Relaxed structures from a DFT study of interstitial H near the interface of Al2O3 on Si(001)

They can include metastable forms and reference structures, such as a clean host or a free molecule. Learned potentials proposed many of the starting structures, and made any amorphous part.

A periodic cell (Al54H5O93Si104, net moment 1 μB), relaxed in r2SCAN:
256
Lattice="10.8885 0 0 0 10.8885 0 0.0498 0.3116 31.9149" pbc="T T T"
O 1.421 4.248 0.016
O 4.024 7.11 0.093
Si 8.357 2.593 0.539
Si 0.218 5.308 0.515
Si 5.09 5.934 0.523
Si 5.99 10.438 0.487
Si 7.72 8.774 0.627
Si 10.68 0.458 0.671
Si 2.536 3.2 0.68
Si 3.032 8.266 0.709
Si 6.85 1.35 1.829
Si 1.368 6.973 1.795
Si 6.788 6.987 1.83
Si 9.549 4.179 1.866
Si 9.474 9.724 1.862
Si 1.416 1.56 1.953
Si 4.071 4.356 1.962
Si 4.3 9.69 1.998
Si 5.474 2.848 3.114
Si 8.187 5.604 3.146
Si 0.02 8.349 3.137
Si 2.828 0.167 3.23
Si 8.192 0.153 3.342
Si 10.88 2.868 3.313
Si 2.688 5.671 3.306
Si 5.53 8.28 3.371
Si 6.807 4.227 4.496
Si 9.541 7.004 4.514
Si 1.403 9.684 4.544
Si 4.143 1.549 4.593
Si 1.366 4.252 4.641
Si 9.559 1.514 4.68
Si 4.088 6.968 4.669
Si 6.87 9.658 4.704
Si 8.117 2.892 5.913
Si 5.477 5.568 5.939
Si 0.019 5.691 5.904
Si 0.058 0.129 5.964
Si 5.48 0.169 5.987
Si 2.762 2.885 5.968
Si 2.737 8.347 5.978
Si 8.235 8.293 6.005
Si 9.297 4.512 7.089
Si 1.474 1.433 7.324
Si 4.133 4.227 7.323
Si 6.818 6.945 7.324
Si 1.393 6.971 7.342
Si 4.12 9.675 7.346
Si 9.604 9.664 7.34
Si 6.845 1.524 7.358
H 10.236 3.521 7.978
Si 2.785 0.107 8.723
Si 8.236 0.139 8.685
Si 5.474 2.879 8.701
Si 2.778 5.587 8.674
Si 8.148 5.646 8.73
Si 0.056 8.325 8.715
Si 5.474 8.309 8.682
Si 0.281 2.601 8.929
Si 4.131 1.499 10.048
Si 6.872 9.657 10.039
Si 1.467 4.231 10.089
Si 6.853 4.211 10.07
Si 4.14 6.927 10.068
Si 9.575 6.976 10.055
Si 1.404 9.659 10.105
Si 9.569 1.425 10.154
Si 5.534 0.163 11.371
Si 2.781 2.831 11.427
Si 8.187 2.843 11.448
Si 0.044 5.597 11.376
Si 5.543 5.595 11.445
Si 2.769 8.272 11.428
Si 8.217 8.309 11.443
Si 0.039 10.976 11.523
Si 4.195 4.158 12.724
Si 9.549 4.272 12.721
Si 4.191 9.67 12.678
Si 1.414 1.499 12.827
Si 6.845 1.461 12.848
Si 1.389 6.909 12.791
Si 6.911 6.95 12.857
Si 9.527 9.639 12.887
Si 2.833 5.497 14.018
Si 10.852 2.921 14.071
Si 5.535 8.405 14.108
Si 2.864 10.968 14.074
Si 5.474 2.838 14.189
Si 8.279 5.554 14.237
Si 10.885 8.237 14.19
Si 8.16 11.013 14.294
Si 4.152 6.959 15.268
Si 1.45 4.175 15.375
Si 1.437 9.654 15.38
Si 9.504 1.641 15.537
Si 4.107 1.453 15.57
Si 6.84 4.179 15.554
Si 9.599 6.916 15.707
Si 6.767 9.664 15.731
Si 0.466 0.589 16.427
Si 2.166 2.268 16.581
Si 2.674 8.121 16.628
Si 5.686 5.886 16.653
Si 0.522 5.786 16.77
Si 7.971 8.081 17.043
Si 5.593 0.416 17.108
Si 7.961 2.715 17.059
O 1.58 6.996 17.182
O 6.849 6.884 17.307
O 6.966 1.371 17.522
H 4.883 5.344 17.766
O 3.601 8.711 17.799
H 0.152 0.3 17.855
O 2.208 2.343 18.244
O 0.43 5.018 18.213
O 8.517 8.739 18.408
O 8.295 3.336 18.488
O 5.19 0.366 18.745
Al 1.619 0.843 19.291
Al 1.074 3.618 19.254
O 1.517 10.018 19.282
Al 7.024 0.881 19.419
Al 3.743 8.264 19.459
O 8.786 0.606 19.608
O 2.517 4.666 19.584
O 5.446 7.62 19.593
O 0.348 2.045 19.681
O 5.438 4.694 19.827
Al 1.176 6.042 19.751
O 7.934 5.614 19.86
Al 8.653 9.632 19.94
Al 6.272 6.159 20.023
O 2.263 7.467 20.009
O 10.704 7.201 20.091
Al 7.634 3.777 20.153
O 6.587 2.292 20.324
O 6.912 10.16 20.327
Al 0.87 8.775 20.358
Al 4.439 11.085 20.431
O 2.894 1.041 20.52
Al 9.835 1.601 20.63
Al 3.919 4.424 20.57
O 0.301 4.673 20.585
Al 9.134 6.632 20.704
O 4.291 9.389 20.715
O 10.184 9.626 20.803
Al 6.036 8.7 20.982
O 8.093 8.107 21.092
O 9.079 3.134 21.167
O 4.143 3.032 21.627
O 6.115 6.627 21.777
O 5.234 0.728 21.933
O 10.624 0.93 22.044
O 3.419 5.495 21.997
Al 2.821 1.906 22.065
Al 5.858 2.498 22.071
O 6.938 4.058 22.055
Al 10.448 4.434 22.149
O 1.391 9.211 22.113
O 9.096 5.691 22.234
O 1.534 3.114 22.38
Al 10.655 10.035 22.517
Al 4.662 6.468 22.747
O 6.23 9.135 22.748
O 7.376 1.669 22.914
Al 8.22 8.445 22.894
Al 6.679 10.93 22.914
Al 8.336 3.118 22.977
Al 2.185 4.646 22.972
O 0.731 5.605 23.06
Al 7.234 5.576 23.098
O 10.009 8.305 23.179
O 2.187 0.891 23.339
O 3.992 7.963 23.265
O 8.365 10.219 23.251
Al 2.439 8.771 23.412
Al 0.435 1.806 23.514
O 10.08 3.169 23.451
Al 10.916 6.993 23.948
O 5.3 2.731 23.967
O 5.498 5.57 23.981
O 7.667 7.148 23.959
O 10.762 10.821 24.246
O 7.96 4.349 24.31
Al 4.992 9.178 24.28
O 3.003 4.13 24.424
O 5.747 10.828 24.508
O 1.475 7.844 24.576
Al 4.763 4.208 24.706
O 3.215 9.759 24.727
Al 9.146 10.489 24.839
Al 2.16 0.448 25.093
Al 5.086 1.425 25.092
O 1.049 2.06 25.299
O 10.257 6.167 25.358
Al 8.877 5.069 25.593
Al 7.408 7.682 25.646
O 5.72 8.288 25.646
O 3.458 1.581 25.706
O 8.561 9.052 25.701
Al 2.321 3.17 25.852
O 8.568 0.616 26.186
Al 2.012 8.447 26.198
O 7.724 6.101 26.445
O 1.446 10.228 26.437
O 4.5 4.35 26.483
O 1.854 4.924 26.542
O 5.885 2.025 26.563
O 9.881 4.232 26.809
O 3.479 7.443 26.757
Al 0.288 5.756 26.912
Al 3.395 5.71 27.058
Al 7.364 1.379 27.175
O 0.81 7.531 27.183
Al 5.191 8.117 27.415
Al 8.234 9.76 27.364
O 2.735 2.904 27.733
Al 4.731 2.871 27.674
O 7.256 8.297 27.681
Al 0.414 10.871 27.738
Al 9.679 2.988 27.989
O 9.944 9.732 27.958
O 7.968 2.66 28.171
Al 7.618 6.597 28.169
O 7.058 10.897 28.215
O 10.62 1.529 28.331
O 5.66 6.551 28.262
O 4.685 9.436 28.371
O 9.443 6.894 28.521
Al 10.65 8.14 28.482
O 0.522 5.238 28.681
O 4.432 1.362 28.768
O 3.32 5.288 28.842
Al 2.703 1.55 28.945
Al 1.91 4.204 28.874
O 1.799 10.949 28.931
O 5.604 3.785 28.951
Al 5.455 10.763 29.113
O 7.961 5.235 29.292
Al 5.005 5.408 29.413
Al 7.286 3.647 29.522
Al 9.814 5.419 29.611
O 9.906 3.527 29.677
O 1.646 2.701 29.891
O 0.568 8.587 29.89
Al 10.849 2.088 30.175
Al 1.398 9.954 30.375
O 5.694 10.927 30.833
O 0.385 0.442 31.025
O 5.522 5.565 31.032
O 7.526 3.17 31.145
O 10.275 6.034 31.162
H 8.191 8.711 31.157
H 3.412 2.883 31.527
O 2.617 9.639 31.504
O 9.78 2.008 31.872

A periodic cell (Al54H5O93Si104, charge -1), relaxed in r2SCAN:
256
Lattice="10.8885 0 0 0 10.8885 0 0.0498 0.3116 31.9149" pbc="T T T"
O 1.44 4.233 0.009
O 4.033 7.085 0.09
Si 8.366 2.574 0.55
Si 0.232 5.289 0.521
Si 5.102 5.914 0.534
Si 5.998 10.424 0.494
Si 7.726 8.757 0.637
Si 10.691 0.433 0.686
Si 2.553 3.185 0.689
Si 3.042 8.243 0.71
Si 6.865 1.33 1.837
Si 1.379 6.952 1.8
Si 6.797 6.967 1.841
Si 9.559 4.163 1.872
Si 9.484 9.694 1.878
Si 1.428 1.544 1.957
Si 4.092 4.336 1.977
Si 4.305 9.671 1.998
Si 5.507 2.832 3.135
Si 2.843 0.152 3.236
Si 8.201 5.591 3.164
Si 0.026 8.308 3.157
Si 10.891 2.852 3.319
Si 2.693 5.646 3.314
Si 8.201 0.132 3.352
Si 5.534 8.262 3.377
Si 6.84 4.211 4.529
Si 1.411 9.659 4.537
Si 4.16 1.542 4.597
Si 9.559 6.963 4.558
Si 9.563 1.498 4.688
Si 1.369 4.237 4.656
Si 4.093 6.948 4.676
Si 6.874 9.637 4.712
Si 0.067 0.096 5.955
Si 5.484 0.154 5.989
Si 2.761 2.863 5.974
Si 8.162 2.887 5.969
Si 5.481 5.548 5.953
Si 10.892 5.605 5.977
Si 2.734 8.327 5.986
Si 8.241 8.28 6.014
Si 1.447 1.427 7.305
Si 4.12 4.217 7.334
Si 9.485 4.279 7.313
Si 6.832 6.925 7.336
Si 1.387 6.951 7.35
Si 4.114 9.67 7.344
Si 9.594 9.668 7.348
Si 6.85 1.507 7.361
H 1.159 3.99 7.442
Si 0.234 3.064 8.469
Si 2.76 0.106 8.716
Si 8.277 0.187 8.711
Si 5.478 2.879 8.697
Si 2.783 5.598 8.7
Si 8.172 5.595 8.72
Si 0.052 8.324 8.711
Si 5.498 8.32 8.687
Si 4.115 1.507 10.036
Si 9.676 1.608 10.005
Si 6.89 9.691 10.026
Si 6.843 4.217 10.082
Si 1.433 4.261 10.085
Si 4.147 6.951 10.065
Si 9.562 6.976 10.05
Si 1.386 9.669 10.107
Si 5.529 0.181 11.362
Si 10.898 0.166 11.446
Si 2.748 2.844 11.406
Si 8.207 2.835 11.41
Si 0.038 5.617 11.392
Si 5.534 5.611 11.445
Si 2.764 8.292 11.425
Si 8.214 8.328 11.435
Si 4.167 4.175 12.705
Si 9.527 4.283 12.712
Si 4.185 9.691 12.673
Si 1.398 1.507 12.809
Si 6.846 1.492 12.826
Si 1.379 6.939 12.793
Si 9.532 9.69 12.843
Si 6.906 6.966 12.853
Si 2.82 5.517 14.012
Si 10.842 2.94 14.057
Si 5.527 8.421 14.102
Si 2.853 10.987 14.066
Si 5.462 2.86 14.17
Si 8.27 5.571 14.235
Si 10.875 8.284 14.175
Si 8.153 0.146 14.273
Si 4.145 6.973 15.263
Si 1.438 4.192 15.368
Si 1.435 9.673 15.381
Si 9.498 1.657 15.527
Si 4.102 1.473 15.56
Si 6.825 4.196 15.55
Si 9.595 6.943 15.694
Si 6.767 9.68 15.719
Si 0.466 0.612 16.42
Si 2.163 2.289 16.571
Si 2.669 8.134 16.625
Si 5.679 5.906 16.651
Si 0.515 5.805 16.761
Si 7.955 2.728 17.048
Si 7.966 8.096 17.036
Si 5.589 0.427 17.093
O 1.576 7.009 17.19
O 6.841 6.902 17.316
O 6.962 1.382 17.521
H 4.874 5.374 17.769
O 3.594 8.718 17.805
H 0.165 0.335 17.856
O 2.197 2.359 18.241
O 0.425 5.035 18.212
O 8.508 8.748 18.412
O 8.287 3.339 18.488
O 5.191 0.372 18.741
Al 1.071 3.626 19.243
Al 1.609 0.851 19.273
O 1.506 10.025 19.292
Al 7.019 0.888 19.406
Al 3.731 8.27 19.46
O 8.782 0.61 19.609
O 2.512 4.674 19.586
O 5.433 7.62 19.609
O 0.346 2.055 19.69
Al 1.166 6.049 19.74
O 5.437 4.691 19.833
O 7.929 5.615 19.864
Al 8.646 9.639 19.938
Al 6.267 6.161 20.024
O 2.253 7.473 20.017
Al 7.626 3.778 20.146
O 10.695 7.207 20.094
O 6.582 2.29 20.327
O 6.908 10.17 20.334
Al 4.435 0.207 20.419
Al 0.861 8.779 20.36
O 2.889 1.049 20.508
Al 9.832 1.605 20.629
Al 3.914 4.425 20.569
O 0.295 4.679 20.582
Al 9.126 6.635 20.704
O 4.283 9.4 20.712
O 10.172 9.626 20.811
Al 6.026 8.713 20.978
O 8.082 8.108 21.094
O 9.073 3.137 21.168
O 4.136 3.033 21.629
O 6.115 6.611 21.786
O 5.223 0.729 21.934
O 10.612 0.932 22.048
O 3.415 5.493 22
Al 2.814 1.903 22.058
Al 5.852 2.496 22.07
O 6.932 4.053 22.061
Al 10.441 4.434 22.143
O 1.382 9.211 22.118
O 9.091 5.693 22.236
O 1.526 3.11 22.378
Al 10.646 10.035 22.52
O 6.219 9.133 22.747
Al 4.659 6.463 22.75
O 7.371 1.665 22.914
Al 8.213 8.441 22.894
Al 6.671 10.928 22.911
Al 8.33 3.116 22.975
Al 2.179 4.641 22.97
O 0.726 5.601 23.062
Al 7.226 5.573 23.098
O 10.001 8.301 23.185
O 2.182 0.891 23.338
O 3.986 7.958 23.266
O 8.356 10.214 23.255
Al 2.433 8.766 23.413
Al 0.432 1.81 23.512
O 10.074 3.171 23.451
O 5.296 2.726 23.972
O 5.49 5.567 23.989
Al 10.908 6.986 23.951
O 7.659 7.145 23.962
O 10.755 10.817 24.249
O 7.954 4.346 24.311
Al 4.986 9.175 24.28
O 2.998 4.117 24.419
O 5.74 10.825 24.508
O 1.47 7.838 24.578
Al 4.755 4.202 24.709
O 3.209 9.757 24.726
Al 9.138 10.485 24.841
Al 2.151 0.445 25.094
Al 5.08 1.42 25.096
O 1.045 2.059 25.297
O 10.25 6.158 25.36
Al 8.873 5.058 25.596
O 5.712 8.283 25.648
O 3.451 1.575 25.712
Al 7.402 7.674 25.651
O 8.551 9.048 25.702
Al 2.315 3.169 25.857
O 8.561 0.614 26.185
Al 2.005 8.438 26.201
O 7.718 6.09 26.446
O 1.439 10.22 26.437
O 4.487 4.339 26.486
O 1.849 4.924 26.521
O 5.88 2.02 26.567
O 9.876 4.218 26.811
O 3.472 7.433 26.762
Al 0.286 5.741 26.913
Al 3.382 5.698 27.066
Al 7.359 1.373 27.181
O 0.803 7.518 27.181
Al 5.185 8.105 27.419
Al 8.227 9.75 27.367
O 2.723 2.902 27.745
Al 4.722 2.862 27.68
O 7.254 8.283 27.681
Al 0.411 10.855 27.75
Al 9.679 2.974 27.998
O 9.936 9.717 27.956
O 7.966 2.651 28.178
Al 7.616 6.582 28.173
O 7.052 10.886 28.214
O 10.614 1.511 28.338
O 5.655 6.539 28.265
O 4.683 9.428 28.369
O 9.443 6.875 28.518
Al 10.643 8.126 28.481
O 0.526 5.221 28.678
O 4.425 1.351 28.768
Al 1.908 4.189 28.92
O 3.315 5.278 28.851
O 1.801 10.932 28.932
Al 2.696 1.538 28.952
O 5.6 3.776 28.953
Al 5.451 10.752 29.122
O 7.962 5.221 29.293
Al 5.002 5.399 29.423
Al 7.281 3.635 29.534
Al 9.817 5.404 29.618
O 9.913 3.514 29.68
O 1.64 2.676 29.905
O 0.568 8.578 29.879
Al 10.841 2.067 30.197
Al 1.403 9.936 30.381
O 5.7 10.917 30.835
O 0.39 0.417 31.03
O 5.533 5.548 31.035
O 7.54 3.149 31.147
O 10.296 6.019 31.159
H 8.191 8.693 31.163
H 3.425 2.878 31.524
O 2.635 9.606 31.487
O 9.79 1.984 31.872

A periodic cell (Al54H5O93Si104, charge -1), relaxed in r2SCAN:
256
Lattice="10.8885 0 0 0 10.8885 0 0.0498 0.3116 31.9149" pbc="T T T"
O 4.06 7.079 0.081
Si 8.394 2.565 0.545
Si 0.261 5.272 0.511
Si 5.125 5.908 0.532
Si 6.021 10.419 0.487
Si 7.744 8.75 0.634
Si 10.713 0.422 0.68
Si 2.579 3.173 0.682
Si 3.065 8.235 0.701
Si 6.905 1.319 1.828
Si 1.405 6.929 1.784
Si 6.817 6.963 1.845
Si 1.447 1.539 1.95
Si 9.585 4.153 1.871
Si 9.506 9.678 1.874
Si 4.12 4.327 1.972
Si 4.327 9.665 1.99
Si 5.553 2.824 3.112
Si 0.048 8.273 3.135
Si 2.857 0.143 3.218
Si 8.223 5.579 3.161
Si 0.023 2.844 3.321
Si 2.723 5.644 3.307
Si 8.23 0.122 3.351
Si 5.554 8.262 3.377
Si 6.867 4.205 4.536
Si 1.428 9.633 4.504
Si 4.194 1.529 4.556
Si 1.39 4.242 4.648
Si 9.569 6.949 4.561
Si 9.582 1.494 4.692
Si 4.114 6.946 4.677
Si 6.897 9.64 4.714
Si 2.847 2.874 5.899
Si 5.502 5.551 5.946
Si 0.087 10.941 5.9
Si 5.49 0.155 5.982
Si 8.2 2.882 5.978
Si 0.028 5.609 5.976
Si 2.753 8.334 5.972
Si 8.26 8.279 6.016
Si 1.715 1.22 7.063
Si 4.133 4.228 7.326
Si 9.492 4.31 7.334
Si 6.84 6.93 7.34
Si 1.399 6.97 7.339
Si 4.128 9.668 7.334
Si 9.613 9.674 7.345
Si 6.848 1.519 7.351
H 0.689 2.171 7.974
Si 2.813 0.088 8.723
Si 8.232 0.151 8.682
Si 5.473 2.888 8.696
Si 2.77 5.593 8.669
Si 8.177 5.619 8.723
Si 0.052 8.331 8.713
Si 5.485 8.298 8.67
Si 10.659 3.11 8.918
Si 4.109 1.526 10.039
Si 6.855 9.677 10.032
Si 6.831 4.24 10.074
Si 1.393 4.3 10.084
Si 4.12 6.947 10.06
Si 9.553 6.995 10.057
Si 1.382 9.691 10.096
Si 9.486 1.515 10.151
Si 5.51 0.189 11.361
Si 2.724 2.856 11.378
Si 5.511 5.621 11.437
Si 0.025 5.65 11.401
Si 2.745 8.302 11.415
Si 8.195 8.338 11.434
Si 10.899 0.154 11.47
Si 8.127 2.87 11.478
Si 4.132 4.191 12.693
Si 9.513 4.309 12.717
Si 4.163 9.7 12.666
Si 1.383 1.533 12.806
Si 1.358 6.97 12.806
Si 6.787 1.497 12.864
Si 6.886 6.976 12.85
Si 9.496 9.702 12.852
Si 2.797 5.537 14.009
Si 10.817 2.958 14.059
Si 5.509 8.434 14.094
Si 2.831 11.002 14.056
Si 5.403 2.875 14.181
Si 8.249 5.583 14.238
Si 10.85 8.309 14.184
Si 8.125 0.161 14.283
Si 4.129 6.989 15.259
Si 1.419 4.207 15.366
Si 1.414 9.698 15.384
Si 9.475 1.674 15.527
Si 6.794 4.207 15.544
Si 4.068 1.479 15.569
Si 9.573 6.957 15.695
Si 6.744 9.687 15.72
Si 0.438 0.628 16.427
Si 2.137 2.301 16.575
Si 2.653 8.152 16.619
Si 5.657 5.918 16.652
Si 0.499 5.82 16.761
Si 7.929 2.74 17.044
Si 7.945 8.105 17.038
Si 5.568 0.434 17.095
O 1.556 7.03 17.18
O 6.823 6.909 17.32
O 6.941 1.391 17.52
H 4.85 5.387 17.768
O 3.581 8.732 17.8
H 0.134 0.347 17.861
O 2.185 2.373 18.244
O 0.421 5.049 18.212
O 8.491 8.758 18.412
O 8.264 3.353 18.481
O 5.178 0.377 18.744
Al 1.062 3.636 19.244
Al 1.6 0.863 19.276
O 1.496 10.037 19.288
Al 7.007 0.894 19.405
Al 3.724 8.28 19.456
O 8.77 0.617 19.607
O 2.505 4.684 19.588
O 5.425 7.631 19.604
O 0.335 2.065 19.689
Al 1.16 6.059 19.739
O 5.434 4.7 19.829
O 7.923 5.625 19.862
Al 8.637 9.646 19.94
Al 6.262 6.172 20.017
O 2.246 7.483 20.01
Al 7.612 3.787 20.144
O 10.689 7.217 20.093
O 6.571 2.297 20.326
O 6.899 10.177 20.338
Al 4.426 0.212 20.423
Al 0.855 8.789 20.356
O 2.881 1.057 20.509
Al 9.821 1.611 20.628
Al 3.911 4.434 20.566
O 0.286 4.689 20.579
Al 9.122 6.641 20.703
O 4.274 9.405 20.715
O 10.166 9.635 20.809
Al 6.017 8.717 20.981
O 8.079 8.115 21.094
O 9.063 3.144 21.163
O 4.132 3.042 21.627
O 6.109 6.624 21.779
O 5.215 0.736 21.936
O 10.607 0.939 22.045
O 3.412 5.502 21.997
Al 2.811 1.912 22.058
Al 5.846 2.503 22.07
O 6.925 4.062 22.058
Al 10.438 4.442 22.143
O 1.378 9.22 22.114
O 9.086 5.699 22.234
O 1.521 3.119 22.375
Al 10.642 10.043 22.517
Al 4.656 6.47 22.748
O 6.215 9.14 22.748
O 7.368 1.671 22.907
Al 8.211 8.448 22.894
Al 6.668 10.934 22.908
Al 8.325 3.123 22.969
Al 2.178 4.648 22.969
O 0.724 5.608 23.059
Al 7.225 5.58 23.097
O 10 8.307 23.183
O 2.178 0.899 23.335
O 3.984 7.964 23.265
O 8.355 10.221 23.252
O 10.07 3.177 23.447
Al 2.432 8.774 23.408
Al 0.428 1.816 23.51
O 5.297 2.732 23.97
O 5.489 5.573 23.985
Al 10.908 6.993 23.95
O 7.656 7.151 23.961
O 10.753 10.825 24.245
O 7.953 4.351 24.308
Al 4.987 9.18 24.28
O 3.001 4.12 24.414
O 5.743 10.83 24.508
O 1.47 7.845 24.573
Al 4.756 4.208 24.707
O 3.211 9.765 24.72
Al 9.137 10.492 24.839
Al 2.152 0.451 25.09
Al 5.082 1.426 25.095
O 1.046 2.065 25.295
O 10.252 6.159 25.358
Al 8.875 5.058 25.594
O 5.713 8.287 25.649
O 3.453 1.58 25.709
Al 7.403 7.678 25.652
O 8.551 9.054 25.699
Al 2.317 3.174 25.855
O 8.567 0.623 26.182
Al 2.007 8.439 26.198
O 7.721 6.092 26.444
O 1.44 10.22 26.431
O 4.491 4.344 26.484
O 1.854 4.929 26.512
O 5.885 2.025 26.564
O 9.879 4.217 26.808
O 3.475 7.436 26.762
Al 0.29 5.739 26.91
Al 3.384 5.7 27.067
Al 7.364 1.376 27.178
O 0.806 7.518 27.176
Al 5.188 8.105 27.419
Al 8.232 9.751 27.366
O 2.73 2.906 27.743
Al 4.728 2.866 27.678
O 7.261 8.282 27.679
Al 0.417 10.852 27.748
Al 9.687 2.971 27.995
O 9.941 9.715 27.955
O 7.973 2.649 28.179
Al 7.623 6.581 28.172
O 7.057 10.886 28.207
O 10.622 1.507 28.335
O 5.661 6.541 28.266
O 4.689 9.428 28.371
O 9.45 6.873 28.518
Al 10.649 8.124 28.479
O 0.536 5.22 28.673
O 4.433 1.352 28.764
Al 2.704 1.535 28.944
Al 1.915 4.188 28.929
O 3.322 5.278 28.852
O 1.812 10.927 28.923
O 5.608 3.776 28.952
Al 5.459 10.753 29.12
O 7.971 5.218 29.291
Al 5.01 5.399 29.423
Al 7.288 3.634 29.536
Al 9.826 5.399 29.615
O 9.928 3.511 29.675
O 1.652 2.669 29.904
O 0.581 8.574 29.873
Al 10.852 2.059 30.193
Al 1.423 9.928 30.374
O 5.718 10.92 30.831
O 0.413 0.408 31.026
O 5.554 5.54 31.032
O 7.562 3.149 31.148
O 10.315 6.005 31.156
H 8.211 8.677 31.163
H 3.45 2.86 31.52
O 2.658 9.593 31.474
O 9.814 1.974 31.86
O 1.52 4.531 31.906
